Relaxed surfaces of GaNi20B6Zn2 (Fm-3m)

Miller indices refer to the conventional cell with roughly a = 10.4 Å. A slab's termination, or an adsorbate's site, needn't be the most stable one. Unless it was free, the lattice is the bulk crystal's, which may come from another functional.

A (111) slab (12 B, 2 Ga, 40 Ni and 4 Zn atoms), relaxed in RPBE with the first 41 atoms held:
58
Lattice="7.4994 0 0 -3.7497 6.4947 0 0 0 25.3033" pbc="T T F"
Ga 0 0 5.452
Ni 2.503 0.018 5.847
Ni 4.996 0.018 5.847
Ni 1.267 2.159 5.847
Ni 6.232 2.159 5.847
Ni 2.513 4.318 5.847
Ni 4.986 4.318 5.847
Ni 3.75 2.165 6.601
Zn 0 4.33 6.678
B 2.086 1.204 7.445
B 5.413 1.204 7.445
B 3.75 4.086 7.445
Ni 0 1.442 7.83
Ni -2.501 5.774 7.83
Ni 2.501 5.774 7.83
Ni 3.75 0.066 8.08
Ni 1.932 3.215 8.08
Ni 5.568 3.215 8.08
Ni 2.004 1.157 9.514
Ni 5.496 1.157 9.514
Ni 3.75 4.181 9.514
Ni 0 2.869 9.798
Ni -1.265 5.06 9.798
Ni 1.265 5.06 9.798
B 3.75 0.225 10.173
B 2.07 3.135 10.173
B 5.43 3.135 10.173
Zn 0 0 10.332
Ni 3.75 2.165 10.94
Ni 2.485 0.026 11.863
Ni 5.015 0.026 11.863
Ni 1.265 2.139 11.863
Ni 6.235 2.139 11.863
Ga 0 4.33 11.863
Ni 2.53 4.33 11.863
Ni 4.97 4.33 11.863
Ni 0 0 12.787
Zn 3.75 2.165 13.394
B 0 1.94 13.553
B -2.07 5.525 13.553
B 2.07 5.525 13.553
Ni -1.287 3.587 13.938
Ni 1.287 3.587 13.938
Ni 0 5.816 13.938
Ni 1.761 1.017 14.206
Ni 5.738 1.017 14.206
Ni 3.75 4.461 14.206
Ni 0 2.017 15.626
Ni -2.003 5.486 15.626
Ni 2.003 5.486 15.626
Ni 3.75 0.718 15.995
Ni 2.496 2.889 15.995
Ni 5.003 2.889 15.995
B 1.665 0.962 16.241
B 5.834 0.962 16.241
Zn 0 4.33 16.249
B 3.75 4.572 16.241
Ni 0 0 16.974

A (111) slab with H added as an adsorbate (12 B, 2 Ga, 1 H, 40 Ni and 4 Zn atoms), relaxed in RPBE with the first 41 atoms held:
59
Lattice="7.4994 0 0 -3.7497 6.4947 0 0 0 25.3033" pbc="T T F"
Ga 0 0 5.452
Ni 2.503 0.018 5.847
Ni 4.996 0.018 5.847
Ni 1.267 2.159 5.847
Ni 6.232 2.159 5.847
Ni 2.513 4.318 5.847
Ni 4.986 4.318 5.847
Ni 3.75 2.165 6.601
Zn 0 4.33 6.678
B 2.086 1.204 7.445
B 5.413 1.204 7.445
B 3.75 4.086 7.445
Ni 0 1.442 7.83
Ni -2.501 5.774 7.83
Ni 2.501 5.774 7.83
Ni 3.75 0.066 8.08
Ni 1.932 3.215 8.08
Ni 5.568 3.215 8.08
Ni 2.004 1.157 9.514
Ni 5.496 1.157 9.514
Ni 3.75 4.181 9.514
Ni 0 2.869 9.798
Ni -1.265 5.06 9.798
Ni 1.265 5.06 9.798
B 3.75 0.225 10.173
B 2.07 3.135 10.173
B 5.43 3.135 10.173
Zn 0 0 10.332
Ni 3.75 2.165 10.94
Ni 2.485 0.026 11.863
Ni 5.015 0.026 11.863
Ni 1.265 2.139 11.863
Ni 6.235 2.139 11.863
Ga 0 4.33 11.863
Ni 2.53 4.33 11.863
Ni 4.97 4.33 11.863
Ni 0 0 12.787
Zn 3.75 2.165 13.394
B 0 1.94 13.553
B -2.07 5.525 13.553
B 2.07 5.525 13.553
Ni -1.303 3.578 13.944
Ni 1.303 3.578 13.944
Ni 0 5.834 13.944
Ni 1.756 1.014 14.201
Ni 5.744 1.014 14.201
Ni 3.75 4.467 14.201
Ni 0 2.023 15.618
Ni -1.998 5.483 15.618
Ni 1.998 5.483 15.618
Ni 3.75 0.71 16.064
Ni 2.49 2.892 16.064
Ni 5.009 2.892 16.064
B 1.645 0.95 16.228
B 5.854 0.95 16.228
Zn 0 4.33 16.25
B 3.75 4.595 16.228
H 3.75 2.165 16.946
Ni 0 0 16.974

A (111) slab with H added as an adsorbate (12 B, 2 Ga, 1 H, 40 Ni and 4 Zn atoms), relaxed in RPBE with the first 40 atoms held:
59
Lattice="7.4994 0 0 -3.7497 6.4947 0 0 0 25.3033" pbc="T T F"
Ni 0 0 5.833
Zn 0 4.33 6.55
B 1.666 0.962 6.566
B 5.833 0.962 6.566
B 3.75 4.571 6.566
Ni 3.75 0.716 6.819
Ni 2.495 2.889 6.819
Ni 5.005 2.889 6.819
Ni 0 2.017 7.179
Ni -2.003 5.486 7.179
Ni 2.003 5.486 7.179
Ni 1.762 1.017 8.6
Ni 5.738 1.017 8.6
Ni 3.75 4.46 8.6
Ni -1.265 3.599 8.874
Ni 1.265 3.599 8.874
Ni 0 5.79 8.874
B 0 1.94 9.25
B -2.07 5.525 9.25
B 2.07 5.525 9.25
Zn 3.75 2.165 9.409
Ni 0 0 10.017
Ni 2.485 0.026 10.94
Ni 5.015 0.026 10.94
Ni 1.265 2.139 10.94
Ni 6.235 2.139 10.94
Ga 0 4.33 10.94
Ni 2.53 4.33 10.94
Ni 4.97 4.33 10.94
Ni 3.75 2.165 11.863
Zn 0 0 12.471
B 3.75 0.225 12.63
B 2.07 3.135 12.63
B 5.43 3.135 12.63
Ni 0 2.869 13.006
Ni -1.265 5.06 13.006
Ni 1.265 5.06 13.006
Ni 2.004 1.157 13.289
Ni 5.496 1.157 13.289
Ni 3.75 4.181 13.289
Ni 3.753 0.083 14.729
Ni 1.935 3.213 14.715
Ni 5.554 3.203 14.729
Ni 0.006 1.439 14.976
Ni -2.498 5.772 14.97
Ni 2.506 5.77 14.976
B 2.082 1.198 15.354
B 5.406 1.209 15.366
B 3.753 4.093 15.353
Zn 0.008 4.325 16.127
Ni 3.739 2.171 16.271
Ni -2.488 4.322 16.946
Ni -1.237 6.488 16.946
Ni 5.009 0.009 16.957
Ni 1.27 2.153 16.971
Ni 6.246 2.153 16.957
Ni 2.52 4.318 16.971
Ga -3.741 6.49 17.347
H 2.728 2.755 17.629

A (111) slab with H added as an adsorbate (12 B, 2 Ga, 1 H, 40 Ni and 4 Zn atoms), relaxed in RPBE with the first 40 atoms held:
59
Lattice="7.4994 0 0 -3.7497 6.4947 0 0 0 25.3033" pbc="T T F"
Ni 0 0 5.833
Zn 0 4.33 6.55
B 1.666 0.962 6.566
B 5.833 0.962 6.566
B 3.75 4.571 6.566
Ni 3.75 0.716 6.819
Ni 2.495 2.889 6.819
Ni 5.005 2.889 6.819
Ni 0 2.017 7.179
Ni -2.003 5.486 7.179
Ni 2.003 5.486 7.179
Ni 1.762 1.017 8.6
Ni 5.738 1.017 8.6
Ni 3.75 4.46 8.6
Ni -1.265 3.599 8.874
Ni 1.265 3.599 8.874
Ni 0 5.79 8.874
B 0 1.94 9.25
B -2.07 5.525 9.25
B 2.07 5.525 9.25
Zn 3.75 2.165 9.409
Ni 0 0 10.017
Ni 2.485 0.026 10.94
Ni 5.015 0.026 10.94
Ni 1.265 2.139 10.94
Ni 6.235 2.139 10.94
Ga 0 4.33 10.94
Ni 2.53 4.33 10.94
Ni 4.97 4.33 10.94
Ni 3.75 2.165 11.863
Zn 0 0 12.471
B 3.75 0.225 12.63
B 2.07 3.135 12.63
B 5.43 3.135 12.63
Ni 0 2.869 13.006
Ni -1.265 5.06 13.006
Ni 1.265 5.06 13.006
Ni 2.004 1.157 13.289
Ni 5.496 1.157 13.289
Ni 3.75 4.181 13.289
Ni 3.75 0.081 14.723
Ni 1.945 3.207 14.723
Ni 5.554 3.207 14.723
Ni 0 1.446 14.98
Ni -2.498 5.772 14.98
Ni 2.498 5.772 14.98
B 2.074 1.197 15.358
B 5.426 1.197 15.358
B 3.75 4.1 15.358
Zn 0 4.33 16.155
Ni 3.75 2.165 16.264
Ni 2.5 0.015 16.964
Ni 4.999 0.015 16.964
Ni 1.263 2.158 16.964
Ni 6.236 2.158 16.964
Ni 2.512 4.322 16.964
Ni 4.987 4.322 16.964
Ga 0 0 17.365
H 3.75 2.165 17.779

A (111) slab with OH added as an adsorbate (12 B, 2 Ga, 1 H, 40 Ni, 1 O and 4 Zn atoms), relaxed in RPBE with the first 40 atoms held:
60
Lattice="7.4994 0 0 -3.7497 6.4947 0 0 0 25.3033" pbc="T T F"
Ni 0 0 5.833
Zn 0 4.33 6.55
B 1.666 0.962 6.566
B 5.833 0.962 6.566
B 3.75 4.571 6.566
Ni 3.75 0.716 6.819
Ni 2.495 2.889 6.819
Ni 5.005 2.889 6.819
Ni 0 2.017 7.179
Ni -2.003 5.486 7.179
Ni 2.003 5.486 7.179
Ni 1.762 1.017 8.6
Ni 5.738 1.017 8.6
Ni 3.75 4.46 8.6
Ni -1.265 3.599 8.874
Ni 1.265 3.599 8.874
Ni 0 5.79 8.874
B 0 1.94 9.25
B -2.07 5.525 9.25
B 2.07 5.525 9.25
Zn 3.75 2.165 9.409
Ni 0 0 10.017
Ni 2.485 0.026 10.94
Ni 5.015 0.026 10.94
Ni 1.265 2.139 10.94
Ni 6.235 2.139 10.94
Ga 0 4.33 10.94
Ni 2.53 4.33 10.94
Ni 4.97 4.33 10.94
Ni 3.75 2.165 11.863
Zn 0 0 12.471
B 3.75 0.225 12.63
B 2.07 3.135 12.63
B 5.43 3.135 12.63
Ni 0 2.869 13.006
Ni -1.265 5.06 13.006
Ni 1.265 5.06 13.006
Ni 2.004 1.157 13.289
Ni 5.496 1.157 13.289
Ni 3.75 4.181 13.289
Ni 3.75 0.075 14.723
Ni 1.943 3.199 14.711
Ni 5.556 3.199 14.711
Ni 0 1.436 14.958
Ni -2.484 5.783 15.003
Ni 2.484 5.783 15.003
B 3.75 4.085 15.346
B 2.085 1.187 15.365
B 5.414 1.187 15.365
Zn 0 4.304 15.956
Ni 3.75 2.169 16.154
Ni -1.253 2.171 16.929
Ni 1.253 2.171 16.929
Ni 2.524 4.29 16.943
Ni 4.975 4.29 16.943
Ni -1.251 6.476 17.014
Ni 1.251 6.476 17.014
Ga 3.75 6.49 17.296
O 0 6.484 18.495
H 3.75 0.855 18.939

A (111) slab with OH added as an adsorbate (12 B, 2 Ga, 1 H, 40 Ni, 1 O and 4 Zn atoms), relaxed in RPBE with the first 41 atoms held:
60
Lattice="7.4994 0 0 -3.7497 6.4947 0 0 0 25.3033" pbc="T T F"
Ga 0 0 5.452
Ni 2.503 0.018 5.847
Ni 4.996 0.018 5.847
Ni 1.267 2.159 5.847
Ni 6.232 2.159 5.847
Ni 2.513 4.318 5.847
Ni 4.986 4.318 5.847
Ni 3.75 2.165 6.601
Zn 0 4.33 6.678
B 2.086 1.204 7.445
B 5.413 1.204 7.445
B 3.75 4.086 7.445
Ni 0 1.442 7.83
Ni -2.501 5.774 7.83
Ni 2.501 5.774 7.83
Ni 3.75 0.066 8.08
Ni 1.932 3.215 8.08
Ni 5.568 3.215 8.08
Ni 2.004 1.157 9.514
Ni 5.496 1.157 9.514
Ni 3.75 4.181 9.514
Ni 0 2.869 9.798
Ni -1.265 5.06 9.798
Ni 1.265 5.06 9.798
B 3.75 0.225 10.173
B 2.07 3.135 10.173
B 5.43 3.135 10.173
Zn 0 0 10.332
Ni 3.75 2.165 10.94
Ni 2.485 0.026 11.863
Ni 5.015 0.026 11.863
Ni 1.265 2.139 11.863
Ni 6.235 2.139 11.863
Ga 0 4.33 11.863
Ni 2.53 4.33 11.863
Ni 4.97 4.33 11.863
Ni 0 0 12.787
Zn 3.75 2.165 13.394
B 0 1.94 13.553
B -2.07 5.525 13.553
B 2.07 5.525 13.553
Ni -1.284 3.601 13.937
Ni 1.286 3.6 13.938
Ni 0.002 5.823 13.933
Ni 1.756 1.016 14.182
Ni 5.743 1.015 14.18
Ni 3.75 4.465 14.253
Ni -0.002 2.016 15.617
Ni -2.045 5.517 15.633
Ni 2.047 5.517 15.635
Ni 2.496 2.872 15.935
Ni 4.994 2.874 15.923
Ni 3.749 0.698 15.976
B 1.676 0.994 16.213
B 5.82 0.998 16.21
Zn 0.003 4.364 16.18
B 3.739 4.482 16.537
Ni 0 0.13 17.059
O 3.725 4.802 17.984
H 4.573 4.566 18.405
